Relaxed structures from a DFT study of a free-standing (110) film of 8 cation layers cut from monoclinic (P21/c) ZrO2; with 1 HF taken up on each face per 39 Å² cell

They can include metastable forms, forms that only their symmetry keeps from distorting, and reference structures, such as a clean host or a free molecule. Many lattices were held, and may come from another functional. Learned potentials proposed many of the starting structures, and made any amorphous part.

A film (2 F, 2 H, 32 O and 16 Zr atoms), relaxed in r2SCAN+rVV10:
52
Lattice="5.2913 0 0 -0.8144 7.2829 0 0 0 30.4" pbc="T T F"
F 4.426 4.244 7.021
H 1.781 6.083 7.9
O 0.573 1.961 8.748
O 3.332 2.057 8.718
O 2.034 6.518 8.718
Zr 4.667 3.694 8.867
Zr 4.604 0.426 9.217
O -0.608 5.85 9.257
O 1.128 4.093 9.991
Zr 2.016 2.247 10.302
Zr 1.057 6.046 10.592
O 3.713 3.533 10.705
O 0.686 0.549 10.861
O 3.33 0.456 10.865
O -0.272 5.535 12.285
O 2.354 5.602 12.264
O 1.936 2.682 12.386
Zr 4.602 0.025 12.566
Zr 3.7 3.858 12.709
O 4.573 2.023 13.039
O 1.09 0.3 13.725
Zr 1.131 5.739 14.039
Zr 1.076 2.307 14.211
O -0.162 4.083 14.441
O 2.925 6.919 14.362
O 2.481 4.022 14.511
O 2.36 1.846 15.888
O 5.003 1.786 15.958
O 1.102 6.232 16.037
Zr 3.765 3.561 16.188
Zr 3.711 0.129 16.36
O 3.751 5.568 16.675
O 0.268 3.845 17.361
Zr 1.141 2.011 17.691
Zr 0.239 5.843 17.833
O 2.905 3.186 18.014
O 2.487 0.266 18.136
O 5.113 0.333 18.115
O 4.155 5.319 19.538
O 1.51 5.412 19.535
O 1.127 2.335 19.695
Zr 2.969 7.105 19.807
Zr 2.824 3.621 20.098
O 3.712 1.775 20.409
O 0.158 0.018 21.143
Zr 0.236 5.442 21.182
Zr 0.172 2.173 21.533
O 1.507 3.81 21.682
O 4.266 3.907 21.652
O 1.992 6.631 21.681
H 2.248 7.063 22.501
F 0.407 1.622 23.379
